Relaxed surfaces of IrCo (P-3m1)

Miller indices refer to the conventional cell with roughly a = 2.6 Å, c = 8.4 Å. A slab's termination, or an adsorbate's site, needn't be the most stable one. Unless it was free, the lattice is the bulk crystal's, which may come from another functional.

A (0001) slab with H2O added as an adsorbate (Co28H2Ir28O, net moment 0.1 μB), relaxed in r2SCAN with the first 28 atoms held:
59
Lattice="-1.3294 6.9077 0 -6.647 2.3026 0 0 0 28.741" pbc="T T F"
Ir -2.659 1.535 5.951
Ir -6.647 3.838 5.951
Ir -3.988 3.838 5.951
Ir -1.329 3.838 5.951
Ir -5.318 6.14 5.951
Ir -2.659 6.14 5.951
Ir -6.647 8.443 5.951
Co -1.329 0.768 7.993
Co -5.318 3.07 7.993
Co -2.659 3.07 7.993
Co -6.647 5.373 7.993
Co -3.988 5.373 7.993
Co -1.329 5.373 7.993
Co -5.318 7.675 7.993
Co -2.659 1.535 9.886
Co -6.647 3.838 9.886
Co -3.988 3.838 9.886
Co -1.329 3.838 9.886
Co -5.318 6.14 9.886
Co -2.659 6.14 9.886
Co -6.647 8.443 9.886
Ir -1.329 0.768 11.972
Ir -5.318 3.07 11.972
Ir -2.659 3.07 11.972
Ir -6.647 5.373 11.972
Ir -3.988 5.373 11.972
Ir -1.329 5.373 11.972
Ir -5.318 7.675 11.972
Ir -2.659 1.535 14.266
Ir -6.647 3.837 14.262
Ir -3.988 3.838 14.262
Ir -1.329 3.838 14.265
Ir -5.317 6.14 14.265
Ir -2.658 6.14 14.265
Ir -6.646 8.443 14.262
Co -5.316 3.07 16.348
Co -6.646 5.368 16.349
Co -1.324 5.376 16.35
Co -1.327 0.77 16.351
Co -2.663 3.073 16.351
Co -3.986 5.37 16.352
Co -5.321 7.676 16.352
Co -2.654 1.536 18.236
Co -6.627 3.826 18.247
Co -4.007 3.827 18.249
Co -1.325 3.839 18.236
Co -5.321 6.14 18.236
Co -2.657 6.137 18.237
Co -6.646 8.466 18.25
Ir -1.334 0.767 20.277
Ir -5.32 3.072 20.322
Ir -2.65 3.069 20.276
Ir -6.648 5.379 20.278
Ir -3.985 5.379 20.28
Ir -1.333 5.368 20.28
Ir -5.313 7.67 20.279
O -5.213 3.019 22.908
H -5.028 2.073 22.961
H -4.343 3.434 22.965

A (0001) slab with NH3 added as an adsorbate (Co28H3Ir28N, net moment 0.2 μB), relaxed in r2SCAN with the first 28 atoms held:
60
Lattice="-1.3294 6.9077 0 -6.647 2.3026 0 0 0 28.741" pbc="T T F"
Ir -2.659 1.535 5.951
Ir -6.647 3.838 5.951
Ir -3.988 3.838 5.951
Ir -1.329 3.838 5.951
Ir -5.318 6.14 5.951
Ir -2.659 6.14 5.951
Ir -6.647 8.443 5.951
Co -1.329 0.768 7.993
Co -5.318 3.07 7.993
Co -2.659 3.07 7.993
Co -6.647 5.373 7.993
Co -3.988 5.373 7.993
Co -1.329 5.373 7.993
Co -5.318 7.675 7.993
Co -2.659 1.535 9.886
Co -6.647 3.838 9.886
Co -3.988 3.838 9.886
Co -1.329 3.838 9.886
Co -5.318 6.14 9.886
Co -2.659 6.14 9.886
Co -6.647 8.443 9.886
Ir -1.329 0.768 11.972
Ir -5.318 3.07 11.972
Ir -2.659 3.07 11.972
Ir -6.647 5.373 11.972
Ir -3.988 5.373 11.972
Ir -1.329 5.373 11.972
Ir -5.318 7.675 11.972
Ir -2.659 1.536 14.266
Ir -6.647 3.839 14.264
Ir -3.99 3.838 14.266
Ir -1.33 3.837 14.264
Ir -5.32 6.141 14.264
Ir -2.66 6.141 14.262
Ir -6.648 8.443 14.266
Co -1.32 0.77 16.349
Co -3.997 5.382 16.349
Co -1.336 5.364 16.349
Co -5.325 3.07 16.352
Co -2.659 3.077 16.352
Co -6.649 5.373 16.351
Co -5.316 7.672 16.353
Co -2.654 1.532 18.23
Co -3.991 3.847 18.231
Co -2.662 6.142 18.234
Co -6.656 8.441 18.231
Co -1.299 3.82 18.255
Co -6.649 3.877 18.255
Co -5.353 6.123 18.255
Ir -1.341 0.76 20.275
Ir -5.313 3.061 20.274
Ir -2.675 3.071 20.271
Ir -3.978 5.372 20.276
Ir -1.336 5.388 20.274
Ir -5.314 7.689 20.272
Ir -6.649 5.375 20.402
N -6.655 5.381 22.576
H -0.864 3.512 22.905
H -6.602 4.425 22.91
H -5.854 5.907 22.908
